Relaxed surfaces of SrCaNaGeN3 (C2/m)

Miller indices refer to the conventional cell with roughly a = 6.3 Å, b = 10.2 Å, c = 6.6 Å, beta = 101.0°. A slab's termination, or an adsorbate's site, needn't be the most stable one. Unless it was free, the lattice is the bulk crystal's, which may come from another functional.

A (001) slab (4 Ca, 4 Ge, 12 N, 4 Na and 4 Sr atoms), relaxed in r2SCAN with the first 10 atoms held:
28
Lattice="6.0211 0 0 -2.6858 5.3889 0 0 0 28.3007" pbc="T T F"
N 3.259 2.341 12.257
N 0.641 3.961 12.257
Ge 2.275 3.676 13.061
N 3.289 5.313 13.334
Sr 2.784 0.53 14.15
Sr -0.768 2.728 14.15
N 2.063 3.334 14.967
Ge 3.077 4.971 15.24
N 4.778 0.917 16.044
N -1.311 4.686 16.044
Sr 3.396 2.242 8.151
Na 0.546 4.008 8.626
Ge 0.352 0.516 9.029
N 2.797 4.355 9.192
N 2.13 0.511 9.362
N -0.577 2.039 9.38
Na 1.378 2.228 10.921
Ca 4.113 0.51 11.066
Ca -1.38 3.893 11.058
Ca 3.924 2.748 17.234
Ca 0.711 4.754 17.243
Na 0.638 1.03 17.379
N 2.594 1.219 18.921
N -0.114 2.747 18.939
N 2.555 4.292 19.108
Ge 1.665 2.742 19.272
Na -1.215 4.639 19.674
Sr 4.641 1.016 20.149

A (001) slab (4 Ca, 4 Ge, 12 N, 4 Na and 4 Sr atoms), relaxed in r2SCAN with the first 10 atoms held:
28
Lattice="6.0211 0 0 -2.6858 5.3889 0 0 0 27.5247" pbc="T T F"
N 2.723 4.399 11.741
Ge 0.401 0.648 12.015
N 2.035 0.362 12.819
N -0.583 1.982 12.819
Na 1.825 2.948 13.374
Ca 3.925 0.56 14.15
Ca -1.249 3.763 14.15
Na 0.851 1.375 14.926
N 3.259 2.341 15.482
N 0.641 3.961 15.482
Na 2.234 3.61 7.203
Ca 5.122 1.772 8.175
Ca -0.699 5.375 8.175
N 4.059 3.53 9.042
N 1.349 5.207 9.042
Ge 2.937 4.745 9.867
N 0.627 1.013 10.056
Sr 3.374 1.721 11.005
Sr 0.036 3.787 11.005
Ge 2.288 3.697 16.256
N 3.277 5.295 16.426
Sr 2.945 0.88 17.636
Sr -0.526 3.028 17.636
N 2.09 3.376 18.129
Ge 3.081 4.978 18.433
N 4.987 1.097 19.059
N -1.243 4.953 19.059
Na 1.044 1.687 20.179

A (11-1) slab (6 Ca, 6 Ge, 18 N, 6 Na and 6 Sr atoms), relaxed in r2SCAN:
42
Lattice="6.0211 0 0 2.6759 7.7652 0 0 0 27.0131" pbc="T T F"
Na 7.256 4.027 7.712
Sr 5.234 7.093 7.725
Ca 4.017 2.724 7.825
N 5.154 0.288 7.956
N 3.386 5.066 8.248
N 2.044 1.79 8.321
Ge 2.327 6.464 8.94
Ge 6.427 1.268 9
N 5.449 2.657 9.74
N 6.762 5.899 9.697
Na 1.807 3.65 10.108
N 3.506 7.494 10.142
Ca 4.807 4.856 10.243
Sr 3.481 0.778 10.38
Sr 5.916 2.218 12.217
Ca 7.261 5.924 12.176
N 2.571 3.165 12.326
Na 4.142 7.094 12.421
N 5.312 4.82 12.695
N 3.952 0.321 12.877
Ge 3.713 4.281 13.434
Ge 2.958 1.72 13.579
N 2.719 5.679 14.136
N 1.359 1.181 14.318
Na 5.204 6.672 14.592
N 4.1 2.836 14.687
Ca 5.431 0.077 14.837
Sr 6.776 3.783 14.796
Sr 3.19 5.223 16.633
Ca 1.863 1.145 16.77
Na 4.864 2.351 16.906
N 5.841 6.272 16.871
N 5.93 0.101 17.316
N 1.222 3.344 17.273
Ge 6.265 4.733 18.013
Ge 7.019 7.302 18.073
N 4.626 4.21 18.692
N 3.285 0.935 18.765
N 7.538 5.712 19.057
Ca 2.654 3.277 19.188
Na 5.436 1.974 19.302
Sr 4.113 6.673 19.288

A (11-2) slab (8 Ca, 8 Ge, 24 N, 8 Na and 8 Sr atoms), relaxed in r2SCAN:
56
Lattice="6.0211 0 0 -0.0099 11.6592 0 0 0 26.5071" pbc="T T F"
Na 4.296 8.495 7.347
N 0.61 9.022 7.892
Ca 1.239 6.727 7.998
Ge 5.935 10.689 8.173
Sr 3.207 1.249 8.263
N 0.826 0.545 8.562
N 4.178 10.589 8.64
N 2.736 4.107 9.035
N 5.537 5.759 9.026
Sr 0.086 3.199 9.274
Ca 2.302 9.487 9.505
Ge 3.812 5.617 9.621
N 2.88 7.236 9.61
Na 5.25 8.213 9.804
N 3.918 1.811 10.749
Na 1.49 0.688 10.797
Ge 2.945 3.383 10.816
Ca 4.591 11.244 10.963
Sr 0.908 5.819 11.197
N 3.799 4.973 11.506
N 1.281 3.146 11.62
N 2.678 10.292 11.82
N 5.974 8.614 12.066
Sr 3.346 7.672 12.294
Ca 5.437 2.243 12.631
Ge 1.049 10.097 12.671
N 0.111 0.023 12.769
Na 2.494 1.141 12.903
Na 4.836 5.156 13.604
N 1.198 6.275 13.738
Ge 0.25 7.859 13.836
Ca 1.893 4.054 13.876
Sr 3.974 10.284 14.214
N 1.346 9.342 14.441
N 4.642 7.664 14.687
N 0.028 3.151 14.887
N 3.531 1.324 15.001
Sr 0.401 0.478 15.31
Ca 2.729 6.712 15.544
Ge 4.385 2.914 15.691
Na 5.84 5.609 15.71
N 3.412 4.486 15.758
Na 2.07 9.743 16.703
Ge 3.518 0.68 16.886
N 4.44 10.721 16.897
Ca 5.018 8.469 17.002
Sr 1.223 3.098 17.233
N 1.793 0.538 17.481
N 4.594 2.191 17.473
N 0.483 5.752 17.945
N 3.142 7.368 17.868
Sr 4.123 5.048 18.244
Ge 1.385 7.267 18.334
Ca 0.06 11.23 18.509
N 0.689 8.935 18.616
Na 3.024 9.461 19.161

A (111) slab (6 Ca, 6 Ge, 18 N, 6 Na and 6 Sr atoms), relaxed in r2SCAN with the first 18 atoms held:
42
Lattice="6.0211 0 0 2.0264 9.125 0 0 0 26.8421" pbc="T T F"
N 5.408 1.277 11.394
Na 4.51 3.458 11.523
Na 3.537 5.667 11.509
N 2.639 7.848 11.639
Ca 1.436 3.43 12.648
N 5.945 5.377 12.585
Sr 5.47 7.997 12.644
Ge 0.401 0.312 12.745
N 2.035 1.082 13.112
N 3.327 4.231 13.731
Ge 4.961 5.001 14.097
Ca 3.925 1.883 14.194
Sr 1.918 6.442 14.198
N 7.464 9.061 14.257
N 4.749 6.59 15.203
Na 0.851 1.856 15.319
Na 3.851 8.771 15.333
N 5.974 4.036 15.448
Na 4.473 0.16 7.696
N 3.695 2.29 8.291
Sr 6.193 2.618 8.706
N 0.625 0.102 8.807
Ca 4.02 7.339 9.041
Ge 3.346 3.852 9.053
N 4.644 5.067 9.344
N 5.977 8.074 9.923
Sr 2.624 1.128 10.344
N 2.014 3.853 10.324
Ge 7.634 8.843 10.263
Ca 6.589 5.774 10.38
N 3.348 1.46 16.518
Sr 2.738 4.185 16.499
Ca 6.82 8.665 16.462
Ge 5.776 5.596 16.579
N 7.432 6.364 16.92
N 0.718 0.246 17.498
Ge 2.015 1.462 17.789
Ca 3.368 7.099 17.801
N 4.737 5.211 18.035
Sr 5.19 2.695 18.136
N 1.667 3.023 18.551
Na 6.91 5.153 19.146
